Relaxed surfaces of Nb12C8Se8K (P3m1)

Miller indices refer to the conventional cell with roughly a = 6.5 Å, c = 14.1 Å. A slab's termination, or an adsorbate's site, needn't be the most stable one. Unless it was free, the lattice is the bulk crystal's, which may come from another functional.

A (0001) slab (16 C, 2 K, 24 Nb and 16 Se atoms), relaxed in r2SCAN with the first 40 atoms held:
58
Lattice="6.5703 0 0 0 11.3801 0 0 0 29.5634" pbc="T T F"
Nb 1.65 0.952 12.297
Nb 4.921 0.952 12.297
Nb 0 3.793 12.295
Nb 3.285 3.785 12.297
Nb 1.636 6.642 12.297
Nb 4.935 6.642 12.297
Nb 0 9.475 12.297
Nb 3.285 9.483 12.295
C 0 1.896 13.445
C 3.285 1.897 13.45
C 1.643 4.742 13.445
C 4.928 4.742 13.445
C 0 7.587 13.45
C 3.285 7.587 13.445
C 1.642 10.432 13.445
C 4.928 10.432 13.445
Nb 0 0 14.793
Nb 1.641 2.846 14.793
Nb 4.929 2.846 14.793
Nb 0 5.688 14.793
Nb 3.285 5.69 14.793
Nb 1.644 8.536 14.793
Nb 4.926 8.536 14.793
Nb 3.285 11.378 14.793
C 1.643 0.949 16.024
C 4.927 0.949 16.024
C 0 3.793 16.025
C 3.285 3.792 16.024
C 1.642 6.639 16.024
C 4.929 6.639 16.024
C 0 9.483 16.024
C 3.285 9.483 16.025
Nb 0 1.894 17.167
Nb 3.285 1.897 17.169
Nb 1.645 4.743 17.167
Nb 4.926 4.743 17.167
Nb 0 7.587 17.169
Nb 3.285 7.584 17.167
Nb 1.64 10.433 17.167
Nb 4.93 10.433 17.167
K 3.285 9.476 8.028
Se 0 1.903 10.481
Se 3.285 1.898 10.472
Se 1.641 4.738 10.481
Se 4.929 4.738 10.481
Se 0 7.586 10.469
Se 3.285 7.561 10.49
Se 1.625 10.444 10.489
Se 4.945 10.444 10.489
Se 1.659 2.831 18.969
Se 4.911 2.831 18.969
Se 0 5.716 18.968
Se 3.285 5.693 18.979
Se 1.645 8.54 18.969
Se 4.926 8.54 18.969
Se 0 11.376 18.973
Se 3.285 11.371 18.969
K 0 3.804 21.416

A (0001) slab with O added as an adsorbate (8 C, 1 K, 12 Nb, 1 O and 8 Se atoms), relaxed in r2SCAN with the first 24 atoms held:
30
Lattice="6.5703 0 0 -3.2852 5.6901 0 0 0 26.7497" pbc="T T F"
Se 0 0 6.527
Se -1.642 2.845 6.526
Se 1.642 2.845 6.526
Se 0 5.689 6.526
Nb 0 1.898 8.321
Nb 3.285 1.897 8.321
Nb -1.642 4.741 8.321
Nb 1.642 4.741 8.321
C 1.643 0.949 9.475
C 4.927 0.949 9.475
C 0 3.793 9.475
C 3.285 3.792 9.475
Nb 0 0 10.707
Nb -1.641 2.846 10.706
Nb 1.641 2.846 10.706
Nb 0 5.688 10.706
C 0 1.896 12.054
C 3.285 1.897 12.05
C -1.643 4.742 12.054
C 1.643 4.742 12.054
Nb 1.65 0.952 13.202
Nb 4.921 0.952 13.202
Nb 0 3.793 13.205
Nb 3.285 3.785 13.202
Se 0 1.88 15.013
Se 3.285 1.897 14.96
Se -1.657 4.75 15.013
Se 1.657 4.75 15.013
O 3.285 1.897 16.658
K 0 3.793 17.46
